Relaxed point defects in Sr2Si5N8 (Pmn21)

Each is one defect in a periodic cell, named by the atoms that it adds and removes. Nearby atoms may have rearranged, and its site needn't be the most stable one. Unless it was free, the lattice is the bulk crystal's, which may come from another functional.

N in place of one Si atom (N65Si39Sr16, charge -2, atomic moments summing to 0.7 μB), loosely relaxed in r2SCAN:
120
Lattice="0 6.8344 -9.3306 0 6.8344 9.3306 11.4143 6.8344 0" pbc="T T T"
N 5.708 10.728 -8.453
Si 7.127 11.357 -7.638
N 9.921 13.094 -7.38
N 3.153 8.074 -6.07
N 7.17 10.605 -6.031
N 9.991 10.64 -5.96
N 4.357 10.686 -6.023
Sr 11.409 15.118 -5.785
Si 2.946 9.672 -5.602
Si 8.58 9.665 -5.537
Si 0.003 4.107 -4.963
Si 5.772 10.898 -5.002
Sr 2.701 6.069 -4.693
Sr 8.655 12.844 -4.708
N 5.881 12.44 -4.388
N 0.03 5.653 -4.347
N 0.014 2.829 -3.789
N 5.718 9.62 -3.806
N 8.565 9.685 -3.771
N 2.896 9.775 -3.801
N 11.342 16.775 -3.672
Si 9.999 9.045 -2.981
Si 4.26 9.072 -2.967
Si 1.428 9.312 -2.953
N 9.953 14.353 -2.971
Si 5.686 6.423 -2.897
N 4.267 7.391 -2.876
N 1.311 7.621 -2.896
Si 7.143 9.068 -2.942
Si 5.7 13.261 -2.907
Si 11.37 13.404 -2.914
Si 9.917 16.033 -2.938
N 7.09 7.401 -2.73
N 7.045 14.291 -2.675
N 5.597 5.477 -1.465
N 5.626 12.324 -1.468
N 1.494 3.257 -1.377
N 10.025 9.808 -1.371
N 7.137 9.865 -1.366
N 11.306 12.463 -1.447
Sr 2.808 5.983 -1.263
N 4.273 9.789 -1.328
N 1.449 10.039 -1.337
Sr 8.556 12.8 -1.268
N 7.163 16.718 -1.316
N 9.978 16.744 -1.309
Sr 2.864 12.829 -1.204
N 11.292 19.323 -1.204
Si 5.686 10.763 -0.894
Si 11.402 10.868 -0.892
Si 11.391 17.701 -0.796
Si 8.569 9.587 -0.35
Si 2.862 2.796 -0.334
Si 2.82 9.593 -0.313
Si 8.587 16.404 -0.29
Sr 5.731 7.611 -0.05
Sr 5.774 14.454 -0.041
Sr 11.402 14.454 0.149
Sr 0.035 0.882 0.219
N 2.693 8.035 0.28
N 8.59 8.056 0.307
N 8.664 14.84 0.306
N 2.732 14.943 0.326
N 8.54 10.915 0.749
N 0.001 3.957 0.85
N 2.911 4.111 0.776
N 5.694 10.729 0.865
N 2.838 10.836 0.9
N 8.591 17.653 0.908
N 0.001 10.789 0.961
N 4.301 13.074 1.63
Si 4.31 4.599 1.689
N 7.106 6.193 1.664
Si 4.292 11.397 1.687
Si 7.117 11.387 1.667
Si 1.441 4.486 1.751
N 4.262 6.286 1.791
Si 2.81 7.206 1.788
Si 8.491 7.192 1.788
Si 9.978 11.288 1.758
Si 1.426 11.431 1.771
N 7.146 13.071 1.765
Si 8.587 13.996 1.814
Si 2.91 14.064 1.783
Si 9.994 18.256 1.781
N 1.445 6.186 1.927
N 1.495 13.104 1.941
N 9.954 12.983 2
N 1.572 3.572 3.147
N 9.829 10.341 3.128
N 2.813 8.142 3.233
N 8.564 14.931 3.249
N 8.243 8.029 3.271
N 7.057 10.621 3.269
N 4.244 10.679 3.317
Sr 5.662 7.668 3.43
N 1.422 10.665 3.361
Sr 5.746 14.485 3.419
Sr 0.015 7.485 3.653
Si 8.451 9.625 3.727
Si 2.832 9.71 3.791
Si 5.682 10.912 4.321
Sr 2.881 5.816 4.568
Sr 8.632 12.591 4.607
N 5.785 12.453 4.935
N 0.578 5.386 5.43
N 10.976 11.306 5.444
N 5.686 9.64 5.525
N 8.483 9.752 5.534
N 2.857 9.736 5.555
N 4.255 7.35 6.339
Si 4.258 9.037 6.349
N 10.045 14.178 6.266
Si 7.116 9.115 6.403
Si 1.441 9.211 6.44
Si 0.082 6.515 6.66
N 1.375 7.586 6.799
N 4.317 9.738 7.981
Sr 8.59 12.783 8.11
Si 5.691 10.758 8.448

N in place of one Si atom (N65Si39Sr16, charge -4, atomic moments summing to 0.7 μB), loosely relaxed in r2SCAN:
120
Lattice="0 6.8344 -9.3306 0 6.8344 9.3306 11.4143 6.8344 0" pbc="T T T"
N 5.733 10.723 -8.448
Si 7.144 11.372 -7.631
N 9.917 13.051 -7.405
N 2.993 8.078 -6.072
N 4.424 10.556 -6.012
N 7.205 10.629 -6.018
N 10.008 10.609 -5.974
Sr 0.004 8.637 -5.95
Si 2.934 9.683 -5.566
Si 8.597 9.661 -5.53
Si 0.001 4.074 -4.954
Si 5.805 10.874 -4.988
Sr 8.754 12.881 -4.692
Sr 2.667 6.059 -4.648
N 5.831 12.42 -4.377
N 0.001 5.61 -4.325
N 0.004 2.802 -3.769
N 5.735 9.609 -3.791
N 2.876 9.691 -3.781
N 8.563 9.691 -3.762
N 11.413 16.457 -3.677
Si 7.153 9.018 -2.951
Si 10.005 15.955 -2.96
Si 5.649 6.409 -2.886
N 7.094 7.336 -2.882
Si 1.393 9.115 -2.942
Si 4.266 9.096 -2.946
Si 9.988 9.105 -2.896
Si 5.734 13.245 -2.887
Si 11.385 13.324 -2.867
N 4.296 7.431 -2.762
N 7.076 14.276 -2.756
N 9.947 14.252 -2.813
N 1.416 7.408 -2.75
N 5.637 5.488 -1.435
N 4.269 9.894 -1.36
N 5.767 12.323 -1.439
N 11.32 12.416 -1.395
N 7.148 16.73 -1.353
N 1.509 3.281 -1.336
N 1.442 9.85 -1.29
N 7.112 9.762 -1.343
N 9.988 9.922 -1.328
N 9.965 16.667 -1.299
N 11.364 19.179 -1.336
Sr 2.794 5.941 -1.201
Sr 2.749 12.789 -1.247
Sr 8.571 12.783 -1.228
Si 5.713 10.76 -0.881
Si 11.401 17.597 -0.853
Si 11.407 10.861 -0.829
Si 2.878 2.778 -0.325
Si 2.872 9.575 -0.317
Si 8.563 9.579 -0.328
Si 8.547 16.403 -0.316
Sr 5.677 7.614 -0.034
Sr 5.709 14.435 -0.014
Sr 11.369 14.484 -0.001
Sr 11.41 7.648 0.08
N 3.03 8.033 0.287
N 8.632 8.044 0.308
N 2.846 14.916 0.321
N 8.452 14.858 0.291
N 2.944 4.067 0.797
N 8.49 10.89 0.78
N 0.002 3.903 0.919
N 5.68 10.724 0.882
N 2.828 10.817 0.893
N 8.584 17.65 0.892
N 11.409 17.579 0.932
N 1.454 6.238 1.636
Si 1.47 4.537 1.725
Si 4.327 4.521 1.733
N 7.113 6.216 1.689
Si 1.407 11.402 1.742
Si 4.266 11.362 1.711
Si 7.093 11.365 1.718
Si 9.95 11.357 1.737
N 4.278 13.041 1.746
N 9.951 13.055 1.717
Si 2.866 7.19 1.763
Si 8.526 7.192 1.784
N 1.465 13.073 1.824
Si 2.874 14.035 1.781
Si 8.543 14.014 1.778
Si 10 18.221 1.758
N 7.133 13.04 1.879
N 4.258 6.193 1.95
N 1.672 3.765 3.186
N 2.792 8.106 3.211
N 8.348 8.081 3.248
N 9.75 10.545 3.174
N 8.562 14.935 3.229
N 4.219 10.59 3.31
N 7 10.594 3.317
Sr 0.026 7.511 3.422
Sr 5.738 7.677 3.437
N 1.417 10.651 3.356
Sr 5.686 14.479 3.454
Si 2.803 9.66 3.799
Si 8.461 9.684 3.759
Si 5.612 10.88 4.34
Sr 3.047 5.836 4.528
Sr 8.554 12.706 4.632
N 5.544 12.419 4.958
N 10.85 12.516 5.005
N 0.793 5.891 5.126
N 5.672 9.607 5.534
N 8.521 9.711 5.546
N 2.829 9.653 5.567
N 4.269 7.323 6.433
Si 4.25 9.011 6.374
Si 7.135 9.102 6.386
Si 1.409 9.176 6.505
Si 0.002 6.497 6.584
N 9.967 14.298 6.66
N 1.25 7.632 7.059
N 4.317 9.759 7.977
Sr 8.597 12.769 8.09
Si 5.698 10.759 8.449

Sr in place of one N atom (N63Si40Sr17, charge +1), loosely relaxed in r2SCAN:
120
Lattice="0 6.8344 -9.3306 0 6.8344 9.3306 11.4143 6.8344 0" pbc="T T T"
N 5.668 10.73 -8.43
Si 7.099 11.372 -7.617
Si 2.81 7.21 -7.519
N 9.962 13.059 -7.545
N 2.63 8.234 -6.116
N 4.315 10.574 -5.986
N 7.125 10.633 -6.001
N 9.992 10.664 -5.986
Si 8.561 9.702 -5.556
Sr 11.196 14.22 -5.582
Si 2.872 9.757 -5.442
Si 0.022 4.006 -4.964
Si 5.709 10.915 -4.968
Sr 2.855 6.066 -4.622
Sr 8.388 12.8 -4.641
N 5.693 12.472 -4.361
N 0.178 5.478 -4.234
N 0.03 9.647 -3.773
N 5.709 9.66 -3.775
N 8.531 9.703 -3.803
N 2.868 9.714 -3.708
Si 9.926 9.057 -2.964
N 10.025 14.197 -2.989
Si 9.987 15.896 -2.967
Si 5.707 6.473 -2.87
Si 1.451 9.081 -2.898
Si 4.29 9.123 -2.902
Si 7.131 9.114 -2.924
Si 5.713 13.323 -2.863
N 7.124 14.291 -2.886
Si 0.024 6.388 -2.8
N 1.4 7.407 -2.75
N 4.301 7.444 -2.81
N 7.113 7.441 -2.79
N 0.033 12.255 -1.545
N 5.688 5.533 -1.426
N 9.869 9.863 -1.43
N 5.763 12.41 -1.412
N 7.13 16.731 -1.359
N 1.325 2.995 -1.311
N 1.449 9.817 -1.285
N 7.102 9.872 -1.324
N 4.285 9.955 -1.346
N 11.363 12.361 -1.321
N 9.992 16.618 -1.337
Sr 2.873 5.992 -1.159
Sr 2.83 12.819 -1.226
Sr 8.565 12.775 -1.236
Si 0.007 10.737 -0.884
Si 5.717 10.843 -0.849
Si 11.234 10.757 -0.812
Si 2.788 2.803 -0.323
Sr 11.145 7.411 -0.252
Si 2.912 9.627 -0.3
Si 8.53 9.596 -0.32
Si 8.541 16.39 -0.332
Sr 0.007 7.683 0.028
Sr 5.735 7.675 -0.015
Sr 5.728 14.493 0.023
N 8.476 14.839 0.248
N 8.562 8.031 0.273
N 3.089 8.092 0.301
N 2.695 14.927 0.336
N 2.717 4.064 0.942
N 5.708 10.819 0.921
N 2.866 10.901 0.891
N 8.583 10.863 0.861
N 8.55 17.639 0.883
N 11.408 17.596 0.884
Si 10.232 11.417 1.549
Sr 0.71 2.418 1.735
Si 1.41 11.376 1.741
Si 7.171 11.399 1.732
Si 4.301 11.472 1.747
N 10.008 13.091 1.732
Si 8.574 14.026 1.749
Si 9.988 18.212 1.715
Si 4.244 4.529 1.752
N 7.142 6.214 1.789
Si 8.546 7.188 1.758
Si 3.006 7.343 1.82
N 4.263 13.168 1.836
Si 1.329 4.944 1.929
N 4.26 6.19 1.899
N 1.482 6.586 1.891
N 1.418 13.054 1.933
N 7.168 13.071 1.903
N 8.535 8.079 3.231
N 10.131 10.457 3.176
N 8.616 14.98 3.188
N 3.161 8.214 3.274
N 1.409 10.533 3.305
N 7.165 10.624 3.334
Sr 5.771 7.745 3.432
N 4.272 10.778 3.373
Sr 5.755 14.584 3.442
Sr 11.337 14.592 3.447
N 1.558 4.03 3.512
Si 8.604 9.671 3.74
Si 2.905 9.75 3.828
Si 11.402 10.919 4.356
Si 5.73 10.961 4.354
Sr 8.509 12.863 4.646
Sr 2.969 6.118 4.67
N 11.147 12.469 4.881
N 5.769 12.508 4.957
N 8.594 9.738 5.526
N 11.37 16.391 5.52
N 2.819 9.747 5.596
N 5.687 9.698 5.556
N 1.385 7.362 6.404
Si 1.392 9.058 6.39
Si 4.25 9.136 6.409
Si 7.147 9.135 6.361
Si 11.366 13.234 6.373
N 4.307 7.462 6.565
N 9.986 14.225 6.607
N 4.223 9.903 8.019
Sr 8.432 12.711 8.072
Si 5.679 10.802 8.468

Sr in place of one N atom (N63Si40Sr17, charge +3), loosely relaxed in r2SCAN:
120
Lattice="0 6.8344 -9.3306 0 6.8344 9.3306 11.4143 6.8344 0" pbc="T T T"
N 5.734 10.764 -8.427
Si 7.142 11.414 -7.597
N 9.975 13.074 -7.424
N 2.845 8.146 -6.092
N 4.318 10.619 -5.985
N 10.031 10.644 -5.969
N 7.175 10.686 -5.981
Sr 5.548 7.828 -5.942
Sr 0.049 7.635 -5.83
Si 2.861 9.714 -5.524
Si 8.598 9.723 -5.536
Si 0.054 4.02 -4.961
Si 5.742 10.934 -4.962
Sr 2.88 5.997 -4.661
Sr 8.553 12.829 -4.627
N 5.754 12.491 -4.379
N 0.192 5.545 -4.331
N 8.599 9.629 -3.765
N 5.739 9.664 -3.765
N 2.867 9.772 -3.76
N 11.398 16.509 -3.768
Si 10.014 15.762 -2.97
Si 0.085 6.393 -2.869
Si 5.677 6.455 -2.886
N 7.147 7.361 -2.883
Si 1.459 9.138 -2.931
Si 4.282 9.133 -2.928
Si 7.163 9.058 -2.932
Si 10.005 9.079 -2.867
Si 5.748 13.283 -2.862
N 10.033 14.118 -2.917
N 1.408 7.474 -2.791
N 4.305 7.461 -2.814
N 7.141 14.263 -2.749
N 0.098 5.529 -1.394
N 5.637 5.57 -1.404
N 5.763 12.332 -1.429
N 10.024 16.625 -1.358
N 7.2 16.842 -1.4
N 1.437 2.998 -1.304
N 7.145 9.777 -1.3
N 1.463 9.934 -1.34
N 4.286 9.876 -1.314
N 9.981 9.946 -1.337
Sr 2.842 5.917 -1.232
Sr 3.017 12.759 -1.167
Sr 8.601 12.764 -1.234
Si 0.03 10.817 -0.874
Si 5.74 10.775 -0.855
Si 0.028 3.965 -0.841
Sr 8.086 6.297 -0.745
Si 2.877 2.725 -0.292
Si 2.858 9.599 -0.3
Si 8.593 9.642 -0.278
Si 8.555 16.438 -0.328
Sr 0.076 7.628 -0.016
Sr 5.413 7.729 0.032
Sr 5.736 14.466 -0.005
Sr 11.399 7.673 0.053
N 8.461 14.873 0.194
N 2.837 8.043 0.303
N 2.887 14.845 0.294
N 8.774 8.179 0.456
N 2.865 3.988 0.904
N 11.412 10.748 0.924
N 0.009 10.802 0.884
N 2.866 10.841 0.897
N 5.718 10.762 0.914
N 8.547 10.925 0.876
N 8.591 17.693 0.878
Si 4.305 4.549 1.736
Si 1.423 4.556 1.728
N 7.18 6.285 1.704
Si 1.438 11.384 1.744
Si 4.296 11.382 1.748
Si 7.116 11.426 1.732
Si 9.998 11.443 1.711
N 9.976 13.126 1.741
Si 8.562 14.097 1.688
N 1.429 6.23 1.815
N 4.257 6.226 1.844
Si 2.839 7.189 1.802
N 1.444 13.061 1.842
Si 2.852 14.035 1.79
Si 10.017 18.241 1.756
Si 8.606 7.26 1.871
N 4.261 13.059 1.855
N 7.157 13.111 1.909
N 8.613 15.055 3.106
N 2.857 8.089 3.261
N 8.523 8.118 3.32
N 1.432 10.559 3.311
N 4.287 10.593 3.336
N 9.963 10.697 3.349
Sr 11.41 14.564 3.341
N 1.437 3.835 3.357
Sr 5.724 7.724 3.417
N 7.14 10.663 3.353
Si 2.863 9.659 3.806
Si 8.559 9.706 3.795
Si 0.008 4.08 4.327
Sr 8.182 13.03 4.3
Si 5.687 10.901 4.357
Sr 2.969 6.009 4.694
N 5.661 12.462 4.948
N 11.316 12.465 5.021
N 5.723 9.639 5.549
N 0.022 9.535 5.551
N 8.592 9.618 5.56
N 2.867 9.693 5.579
Si 0.092 6.557 6.415
Si 1.474 9.083 6.437
Si 4.293 9.082 6.409
Si 7.144 9.082 6.4
N 4.334 7.407 6.53
Sr 9.289 11.697 6.536
N 1.515 7.371 6.611
N 10.083 14.219 6.824
N 4.302 9.853 8.009
Si 5.698 10.822 8.464

Sr in place of one N atom (N63Si40Sr17, charge -1), loosely relaxed in r2SCAN:
120
Lattice="0 6.8344 -9.3306 0 6.8344 9.3306 11.4143 6.8344 0" pbc="T T T"
N 5.759 10.783 -8.421
Si 7.158 11.454 -7.624
Si 2.764 7.236 -7.536
N 9.986 13.011 -7.378
N 2.774 8.149 -6.073
N 10.012 10.546 -6.007
N 4.326 10.584 -5.99
N 7.17 10.74 -5.993
Sr 5.658 7.734 -5.895
Sr 0.002 7.395 -5.565
Si 2.846 9.731 -5.514
Si 8.532 9.71 -5.529
Si 0 3.966 -4.959
Si 5.727 10.932 -4.975
Sr 2.894 6.008 -4.628
Sr 8.523 12.842 -4.627
N 5.721 12.484 -4.375
N 11.411 12.27 -4.216
N 0 9.685 -3.772
N 5.73 9.667 -3.778
N 8.542 9.701 -3.781
N 2.855 9.741 -3.746
Si 5.682 6.461 -2.872
N 1.39 7.386 -2.915
Si 1.439 9.075 -2.948
Si 4.28 9.134 -2.939
Si 7.148 9.088 -2.914
Si 9.97 9.086 -2.934
Si 5.733 13.295 -2.872
N 10.025 14.222 -2.913
Si 9.976 15.91 -2.948
Si 0 6.369 -2.783
N 7.104 7.408 -2.785
N 4.29 7.456 -2.843
N 7.125 14.29 -2.842
N 0 12.237 -1.541
N 1.485 3.13 -1.448
N 5.614 5.529 -1.43
N 4.279 9.938 -1.363
N 9.929 9.967 -1.449
N 5.8 12.363 -1.43
N 7.136 16.774 -1.363
N 0.002 5.559 -1.286
N 1.431 9.768 -1.307
N 7.122 9.798 -1.288
N 9.983 16.603 -1.307
Sr 2.805 5.931 -1.202
Sr 8.51 5.973 -1.2
Sr 2.905 12.806 -1.201
Sr 8.609 12.767 -1.201
Si 0 10.72 -0.885
Si 5.735 10.801 -0.853
Si 0 3.936 -0.637
Si 2.784 2.805 -0.315
Si 2.898 9.583 -0.323
Si 8.632 9.64 -0.315
Si 8.515 16.418 -0.323
Sr 0.002 0.58 -0.21
Sr 0.001 7.657 0.037
Sr 5.683 7.66 -0.021
Sr 5.728 14.495 -0.021
N 3.081 8.047 0.276
N 8.858 8.104 0.338
N 2.563 14.937 0.337
N 8.331 14.883 0.277
N 2.948 4.079 0.867
N 0 10.743 0.886
N 2.832 10.845 0.876
N 5.656 10.783 0.91
N 8.467 10.914 0.867
N 8.583 17.68 0.875
Si 1.367 4.712 1.611
Si 10.047 11.548 1.611
Si 4.331 4.556 1.748
N 7.201 6.314 1.699
Si 1.406 11.351 1.746
Si 7.084 11.391 1.748
Si 4.257 11.454 1.707
N 4.214 13.148 1.702
Si 10.008 18.184 1.746
N 1.493 6.401 1.758
Si 8.652 7.236 1.795
Si 2.964 7.251 1.783
Sr 11.413 9.362 1.773
N 9.921 13.237 1.757
Si 8.45 14.086 1.783
N 4.321 6.225 1.946
N 1.428 13.013 1.949
N 7.093 13.059 1.946
N 2.988 8.161 3.233
N 8.424 14.995 3.234
N 8.641 8.149 3.257
N 1.404 10.549 3.324
N 7.089 10.584 3.341
N 4.245 10.738 3.338
N 1.496 3.915 3.386
Sr 0 7.745 3.364
Sr 5.757 7.734 3.435
N 9.919 10.75 3.386
Si 2.882 9.71 3.801
Si 8.569 9.731 3.817
Si 0 4.137 4.343
Si 5.688 10.931 4.355
Sr 2.872 6.038 4.641
Sr 8.542 12.873 4.641
N 0 5.712 4.883
N 5.693 12.483 4.956
N 0.001 9.5 5.492
N 2.872 9.701 5.549
N 5.685 9.666 5.553
N 8.56 9.741 5.584
Si 0 6.439 6.407
Si 1.446 9.085 6.397
Si 4.267 9.088 6.417
Si 7.135 9.133 6.392
N 4.311 7.409 6.547
N 1.417 7.396 6.582
N 9.998 14.232 6.583
N 4.293 9.8 8.042
Si 5.68 10.802 8.477

Sr in place of one N atom (N63Si40Sr17, charge -3), loosely relaxed in r2SCAN:
120
Lattice="0 6.8344 -9.3306 0 6.8344 9.3306 11.4143 6.8344 0" pbc="T T T"
N 5.699 10.742 -8.43
Si 7.146 11.318 -7.603
N 9.985 13.027 -7.616
N 2.928 8.181 -6.107
N 7.115 10.586 -5.983
N 4.262 10.679 -5.988
Sr 5.687 7.76 -5.907
N 9.974 10.789 -5.898
Sr 11.398 14.412 -5.818
Si 2.839 9.721 -5.511
Si 8.609 9.743 -5.484
Si 0.112 4.075 -4.996
Si 5.688 10.93 -4.981
Sr 2.935 5.966 -4.771
Sr 8.369 12.78 -4.748
N 5.725 12.492 -4.397
N 0.534 5.521 -4.305
N 5.689 9.693 -3.774
N 11.39 9.675 -3.771
N 8.559 9.734 -3.726
N 2.831 9.777 -3.748
N 11.327 16.516 -3.741
N 10.04 13.939 -3.382
Si 9.903 15.555 -3.031
Si 0.101 6.381 -2.922
Si 5.675 6.47 -2.869
N 4.24 7.426 -2.92
Si 4.252 9.109 -2.938
Si 9.99 9.088 -2.894
Si 7.124 9.167 -2.898
Si 5.716 13.309 -2.888
Si 1.387 9.241 -2.834
N 7.124 14.272 -2.82
N 7.017 7.516 -2.687
N 1.283 7.577 -2.598
N 5.661 12.381 -1.451
N 5.542 5.546 -1.414
N 11.383 12.4 -1.418
N 9.675 15.833 -1.366
N 7.083 16.767 -1.369
N 1.42 3.081 -1.35
Sr 2.835 5.958 -1.279
N 4.386 9.822 -1.313
N 9.995 9.872 -1.294
N 1.58 10.011 -1.29
N 7.184 9.97 -1.333
Sr 2.859 12.678 -1.307
Sr 8.721 13.038 -1.182
Sr 8.254 6.115 -0.887
Si 5.756 10.841 -0.852
Si 11.402 10.83 -0.848
Si 0.309 11.336 -0.607
Si 2.792 2.73 -0.3
Si 2.945 9.604 -0.309
Si 8.566 9.663 -0.292
Si 8.4 16.227 -0.301
Sr 0.011 0.582 -0.058
Sr 5.508 14.505 -0.079
Sr 5.66 7.717 -0.013
Sr 0.234 7.904 -0.044
N 2.912 8.034 0.286
N 2.72 14.837 0.289
N 8.426 8.162 0.39
N 7.899 14.844 0.488
N 0.004 4.026 0.913
N 2.846 4.005 0.895
N 2.963 10.806 0.929
N 5.759 10.832 0.911
N 8.568 10.942 0.877
N 8.559 17.553 0.883
N 11.413 17.314 1.103
Si 1.424 11.372 1.625
N 9.972 13.226 1.58
Si 4.298 4.564 1.72
Si 4.335 11.446 1.739
Si 9.995 11.533 1.694
Si 10.024 18.152 1.681
Si 1.425 4.59 1.751
N 4.33 6.235 1.792
N 7.213 6.174 1.831
Si 2.94 7.224 1.791
Si 8.603 7.201 1.788
Si 7.16 11.362 1.819
N 4.307 13.134 1.786
Si 2.833 14.038 1.809
N 1.529 6.261 1.937
Si 8.482 14.057 1.86
N 1.537 12.992 2.143
N 7.263 12.948 2.301
N 8.657 8.097 3.228
N 3.084 8.156 3.229
N 1.4 3.785 3.336
N 1.455 10.493 3.288
N 7.085 10.456 3.335
N 9.933 10.733 3.308
N 8.718 15.034 3.256
Sr 5.735 7.766 3.408
N 4.315 10.719 3.354
Sr 11.401 14.639 3.353
Si 2.908 9.723 3.781
Si 8.58 9.667 3.776
Si 11.378 10.94 4.318
Si 5.735 10.931 4.375
Sr 2.854 6.056 4.623
Sr 8.453 12.985 4.708
N 11.373 12.536 4.845
N 5.76 12.487 4.966
N 8.574 9.592 5.518
N 5.7 9.676 5.57
N 2.897 9.82 5.559
N 1.538 7.535 6.319
Si 0.181 6.517 6.402
Si 4.264 9.122 6.396
Si 7.142 9.117 6.395
Si 1.458 9.199 6.354
N 4.322 7.451 6.489
N 10.069 14.246 6.595
Sr 9.836 11.411 6.885
N 4.24 9.825 8.032
Si 5.648 10.807 8.461

Sr in place of one N atom (N63Si40Sr17, charge +2, atomic moments summing to 0.5 μB), loosely relaxed in r2SCAN:
120
Lattice="0 6.8344 -9.3306 0 6.8344 9.3306 11.4143 6.8344 0" pbc="T T T"
N 5.729 10.757 -8.421
Si 7.142 11.392 -7.586
N 9.96 13.049 -7.375
N 2.836 8.143 -6.097
N 4.313 10.619 -5.982
N 7.169 10.669 -5.968
Sr 0.043 7.664 -5.853
Sr 5.571 7.808 -5.932
N 10.025 10.64 -5.931
Si 2.854 9.711 -5.522
Si 8.595 9.709 -5.516
Si 5.738 10.929 -4.956
Si 0.061 4.043 -4.949
Sr 2.881 6 -4.666
Sr 8.561 12.824 -4.647
N 5.759 12.489 -4.38
N 0.225 5.577 -4.345
N 5.732 9.663 -3.756
N 2.856 9.78 -3.755
N 11.383 16.563 -3.754
N 8.594 9.625 -3.75
N 10.02 14.114 -2.968
Si 10.008 15.764 -2.962
Si 0.081 6.414 -2.879
Si 5.669 6.452 -2.882
N 7.135 7.36 -2.866
Si 4.27 9.135 -2.925
Si 7.158 9.052 -2.921
Si 10.018 9.074 -2.87
Si 1.434 9.19 -2.9
Si 5.756 13.29 -2.868
N 4.295 7.461 -2.812
N 7.145 14.275 -2.757
N 1.379 7.521 -2.749
N 0.085 5.527 -1.415
N 5.603 5.558 -1.405
N 5.771 12.334 -1.437
N 7.195 16.841 -1.384
N 1.441 3.005 -1.314
N 7.137 9.771 -1.291
N 4.276 9.885 -1.313
N 9.977 9.936 -1.334
N 1.439 9.98 -1.309
N 10.028 16.533 -1.33
Sr 2.827 5.924 -1.231
Sr 2.968 12.755 -1.22
Sr 8.607 12.77 -1.239
Si 5.736 10.779 -0.855
Si 0.024 3.961 -0.849
Si 11.372 17.689 -0.791
Sr 8.062 6.235 -0.746
Si 2.868 2.717 -0.295
Si 2.842 9.615 -0.297
Si 8.593 9.623 -0.277
Si 8.549 16.413 -0.318
Sr 0.084 7.649 -0.033
Sr 11.352 7.565 -0.016
Sr 5.421 7.727 0.02
Sr 5.716 14.454 -0.003
N 8.405 14.853 0.213
N 2.843 8.051 0.296
N 2.877 14.832 0.283
N 8.775 8.15 0.445
N 0 3.927 0.912
N 2.867 3.983 0.9
N 2.868 10.843 0.913
N 5.717 10.766 0.913
N 8.542 10.912 0.873
N 8.588 17.649 0.914
N 0.013 10.714 0.974
Si 4.303 4.548 1.737
Si 1.424 4.559 1.719
N 7.175 6.265 1.71
Si 4.298 11.387 1.749
Si 7.118 11.415 1.741
Si 9.997 11.44 1.7
N 9.968 13.123 1.725
Si 8.546 14.082 1.707
N 1.44 6.235 1.8
N 4.258 6.227 1.845
Si 2.844 7.199 1.794
Si 1.436 11.371 1.765
N 1.433 13.052 1.83
Si 2.84 14.029 1.783
Si 10.012 18.214 1.783
Si 8.599 7.244 1.872
N 4.256 13.063 1.868
N 7.152 13.092 1.941
N 8.608 15.038 3.129
N 2.868 8.109 3.249
N 1.437 3.825 3.34
N 8.499 8.121 3.314
N 1.451 10.579 3.341
N 4.302 10.599 3.335
N 9.967 10.672 3.323
Sr 11.41 14.6 3.311
Sr 5.734 7.728 3.421
N 7.14 10.655 3.358
Si 2.878 9.674 3.81
Si 8.56 9.706 3.803
Si 0.004 4.109 4.297
Si 5.694 10.908 4.362
Sr 8.232 12.992 4.352
Sr 2.97 6.019 4.661
N 5.656 12.469 4.948
N 11.339 12.537 4.87
N 0.025 9.58 5.563
N 8.597 9.649 5.569
N 2.893 9.738 5.578
N 5.729 9.65 5.557
Si 0.167 6.548 6.341
Si 1.49 9.117 6.412
Si 4.3 9.088 6.409
Si 7.154 9.101 6.406
N 1.569 7.422 6.504
N 4.344 7.412 6.519
Sr 9.477 11.72 6.593
N 10.14 14.224 6.78
N 4.302 9.837 8.017
Si 5.69 10.812 8.469
